Relaxed structures: P-3m1 Mg3Nb6O11(10-10) on Cmce FeSi2(110)

1 cell of Mg3Nb6O11(10-10) on 1 of FeSi2(110), with [1-210] along [1-10]; the film is strained by +4.0% and +3.3% in the plane and −2.8% along its normal. The learned potential PET-MAD placed the film on the substrate, for up to three pairs of terminations. DFT then relaxed up to 6 Å on each side of the interface, with the rest of the substrate held and the rest of the film rigid, and the same atoms of each slab alone.

The interface (32 Fe, 15 Mg, 30 Nb, 55 O and 64 Si atoms), relaxed in r2SCAN+rVV10:
196
Lattice="6.2298 0 0 0 7.7428 0 0 0 64" pbc="T T F"
Si 4.795 2.154 7.498
Si 1.731 3.487 7.535
Si 2.007 7.396 7.696
Si 5.178 5.646 7.824
Fe 0.629 1.52 8.092
Fe 4.267 0.039 8.216
Fe 3.741 3.915 8.563
Fe 1.194 5.393 8.683
Si 2.834 1.769 8.817
Si 6.019 3.582 8.997
Si 0.032 7.351 9.234
Si 3.282 6.026 9.352
Si 0.871 1.771 10.364
Si 4.133 0.38 10.465
Si 4.336 4.256 10.741
Si 1.305 5.977 10.885
Fe 2.971 2.411 11.062
Fe 0.382 3.868 11.208
Fe 6.109 7.742 11.582
Fe 3.514 6.281 11.726
Si 5.197 2.113 11.852
Si 2.148 0.374 12.003
Si 2.365 4.253 12.299
Si 5.621 5.629 12.381
Si 3.246 2.114 13.375
Si 0.268 3.487 13.472
Si 0.492 7.358 13.757
Si 3.668 5.629 13.914
Fe 5.35 1.452 14.046
Fe 2.763 0 14.189
Fe 2.25 3.871 14.592
Fe 5.892 5.323 14.736
Si 1.344 1.758 14.868
Si 4.521 3.487 15.025
Si 4.744 7.358 15.309
Si 1.767 5.985 15.407
Si 5.622 1.758 16.401
Si 2.644 0.385 16.498
Si 2.868 4.256 16.783
Si 6.045 5.985 16.939
Fe 1.497 2.42 17.072
Fe 5.139 3.871 17.215
Fe 4.626 0 17.618
Fe 2.038 6.291 17.762
Si 3.72 2.114 17.894
Si 0.667 0.385 18.051
Si 0.89 4.256 18.335
Si 4.143 5.629 18.433
Si 1.768 2.114 19.427
Si 5.02 3.487 19.524
Si 5.244 7.358 19.809
Si 2.191 5.629 19.965
Fe 3.873 1.452 20.098
Fe 1.285 0 20.241
Fe 0.772 3.871 20.644
Fe 4.414 5.323 20.788
Si 6.096 1.758 20.92
Si 3.043 3.487 21.077
Si 3.267 7.358 21.361
Si 0.289 5.985 21.459
Si 4.144 1.758 22.453
Si 1.167 0.385 22.55
Si 1.39 4.256 22.835
Si 4.567 5.985 22.991
Fe 0.019 2.42 23.124
Fe 3.661 3.871 23.267
Fe 3.148 0 23.67
Fe 0.56 6.291 23.814
Si 2.242 2.114 23.946
Si 5.419 0.385 24.103
Si 5.643 4.256 24.387
Si 2.665 5.629 24.485
Si 0.284 2.116 25.48
Si 3.54 3.481 25.57
Si 3.775 7.36 25.861
Si 0.709 5.631 26.013
Fe 2.393 1.446 26.142
Fe 6.047 0.007 26.307
Fe 5.508 3.873 26.687
Fe 2.944 5.33 26.832
Si 4.619 1.76 26.998
Si 1.56 3.497 27.103
Si 1.797 7.346 27.41
Si 5.045 5.989 27.517
Si 2.636 1.733 28.476
Si 5.933 0.392 28.623
Si 6.115 4.211 28.871
Si 3.064 5.976 29.052
Fe 2.176 3.834 29.241
Fe 4.726 2.374 29.258
Fe 5.362 6.269 29.823
Fe 1.702 7.673 29.803
Si 0.762 2.186 29.977
Si 3.924 0.391 30.199
Si 4.138 4.352 30.389
Si 1.107 5.413 30.512
O 4.944 7.419 31.441
Nb 0.67 0.484 32.057
Mg 3.816 2.41 32.125
O 3.922 4.47 32.109
O 0.85 4.639 32.123
Nb 5.508 5.932 32.833
O 2.099 1.83 32.952
O 5.522 1.835 33.005
Nb 2.222 5.97 32.99
Mg 0.723 3.197 33.685
O 3.821 7.052 33.803
Nb 2.147 0.513 34.512
Nb 5.527 0.504 34.544
O 2.153 4.585 34.532
O 5.539 4.598 34.477
O 0.718 1.802 35.339
Nb 0.717 5.898 35.29
O 3.829 1.759 35.36
Mg 3.86 3.8 35.369
O 5.389 7.043 36.269
O 2.259 7.069 36.279
Nb 3.826 0.5 37.211
Mg 0.713 2.622 37.152
O 0.709 4.647 37.189
O 3.833 4.587 37.226
O 2.401 1.836 37.986
O 5.257 1.831 37.983
Nb 2.39 5.892 38.028
Nb 5.27 5.895 38.03
Mg 3.827 3.202 38.812
O 0.717 7.076 38.81
Nb 2.39 0.506 39.596
Nb 5.264 0.51 39.596
O 2.401 4.561 39.638
O 5.258 4.568 39.638
O 0.712 1.752 40.434
O 3.826 1.82 40.394
Nb 3.829 5.897 40.415
Mg 0.715 3.777 40.473
O 2.269 7.068 41.348
O 5.388 7.071 41.348
Mg 3.828 2.622 42.227
Nb 0.711 0.5 42.286
O 0.718 4.587 42.302
O 3.824 4.647 42.264
O 2.142 1.831 43.058
O 5.515 1.836 43.062
Nb 2.155 5.895 43.105
Nb 5.505 5.892 43.103
Mg 0.713 3.202 43.887
O 3.831 7.076 43.886
Nb 2.149 0.51 44.671
Nb 5.505 0.506 44.672
O 2.143 4.568 44.714
O 5.516 4.561 44.713
O 0.711 1.82 45.47
O 3.826 1.752 45.509
Mg 3.83 3.777 45.548
Nb 0.714 5.897 45.491
O 2.273 7.071 46.423
O 5.384 7.068 46.423
Mg 0.713 2.622 47.302
O 0.709 4.647 47.34
Nb 3.826 0.5 47.362
O 3.833 4.587 47.377
O 2.401 1.836 48.137
O 5.257 1.831 48.134
Nb 2.39 5.892 48.179
Nb 5.27 5.895 48.181
Mg 3.827 3.202 48.962
O 0.717 7.076 48.961
Nb 2.39 0.506 49.747
Nb 5.264 0.51 49.747
O 2.401 4.561 49.789
O 5.258 4.568 49.789
O 3.826 1.82 50.545
O 0.712 1.752 50.585
Mg 0.715 3.777 50.624
Nb 3.829 5.897 50.566
O 2.274 7.06 51.511
O 5.372 7.079 51.51
Mg 3.89 2.637 52.328
Nb 0.699 0.516 52.424
O 0.727 4.63 52.473
O 3.826 4.651 52.518
O 2.173 1.851 53.116
O 5.552 1.891 53.189
Nb 2.158 5.967 53.32
Nb 5.521 5.962 53.29
Mg 0.708 3.244 54.017
O 3.829 7.112 54.095
Nb 2.21 0.696 54.738
Nb 5.523 0.572 54.916
O 5.529 4.564 54.905
O 2.138 4.622 54.962
Mg 3.813 3.717 55.3
O 3.835 1.814 55.421
O 0.804 1.825 55.51
Nb 0.599 5.935 55.635
O 5.795 7.221 56.581

The strained slab of P-3m1 Mg3Nb6O11(10-10) alone (15 Mg, 30 Nb and 55 O atoms), relaxed in r2SCAN+rVV10:
100
Lattice="6.2298 0 0 0 7.7428 0 0 0 38.4" pbc="T T F"
O 5.734 6.933 6.527
Nb 0.617 0.444 7.451
O 0.833 4.541 7.551
O 3.869 4.58 7.67
Mg 3.838 2.682 7.796
O 2.165 1.771 8.134
O 5.54 1.797 8.18
Nb 5.589 5.8 8.162
Nb 2.255 5.713 8.369
O 3.851 7.051 8.989
Mg 0.74 3.15 9.05
Nb 2.167 0.441 9.775
Nb 5.549 0.431 9.793
O 5.584 4.478 9.894
O 2.172 4.52 9.97
O 3.868 1.732 10.593
O 0.755 1.763 10.609
Nb 0.707 5.884 10.641
Mg 3.913 3.762 10.755
O 2.304 7.07 11.576
O 5.388 7.06 11.57
Nb 3.847 0.502 12.524
Mg 0.734 2.623 12.464
O 0.73 4.648 12.501
O 3.854 4.588 12.539
O 2.421 1.837 13.299
O 5.277 1.833 13.296
Nb 2.41 5.893 13.341
Nb 5.291 5.897 13.343
Mg 3.848 3.203 14.124
O 0.737 7.077 14.123
Nb 2.411 0.508 14.909
Nb 5.285 0.511 14.908
O 2.422 4.562 14.95
O 5.278 4.569 14.951
O 0.732 1.754 15.746
O 3.846 1.822 15.707
Nb 3.85 5.898 15.728
Mg 0.735 3.778 15.786
O 2.289 7.069 16.66
O 5.409 7.073 16.66
Mg 3.849 2.623 17.54
Nb 0.732 0.502 17.599
O 0.739 4.588 17.614
O 3.845 4.648 17.577
O 2.163 1.833 18.371
O 5.536 1.837 18.374
Nb 2.176 5.897 18.418
Nb 5.525 5.893 18.416
Mg 0.733 3.203 19.2
O 3.852 7.077 19.198
Nb 2.17 0.511 19.984
Nb 5.526 0.508 19.984
O 2.163 4.569 20.026
O 5.537 4.562 20.026
O 0.731 1.822 20.782
O 3.847 1.754 20.822
Nb 0.735 5.898 20.803
Mg 3.85 3.778 20.861
O 2.294 7.073 21.736
O 5.404 7.069 21.736
Mg 0.734 2.623 22.615
Nb 3.847 0.502 22.674
O 0.73 4.648 22.652
O 3.854 4.588 22.689
O 2.421 1.837 23.449
O 5.277 1.833 23.446
Nb 2.41 5.893 23.491
Nb 5.291 5.897 23.493
Mg 3.848 3.203 24.275
O 0.737 7.077 24.274
Nb 2.411 0.508 25.059
Nb 5.285 0.511 25.059
O 2.422 4.562 25.101
O 5.278 4.569 25.101
O 0.732 1.754 25.897
O 3.846 1.822 25.858
Mg 0.735 3.778 25.936
Nb 3.85 5.898 25.879
O 2.294 7.061 26.824
O 5.393 7.08 26.823
Mg 3.911 2.638 27.64
Nb 0.72 0.517 27.736
O 0.747 4.631 27.786
O 3.847 4.653 27.83
O 2.194 1.853 28.429
O 5.573 1.892 28.501
Nb 2.178 5.969 28.632
Nb 5.541 5.963 28.602
Mg 0.729 3.245 29.33
O 3.85 7.114 29.407
Nb 2.231 0.697 30.051
Nb 5.544 0.573 30.229
O 5.549 4.565 30.217
O 2.158 4.623 30.274
Mg 3.834 3.719 30.612
O 3.855 1.816 30.734
O 0.824 1.826 30.822
Nb 0.62 5.936 30.948
O 5.816 7.222 31.894
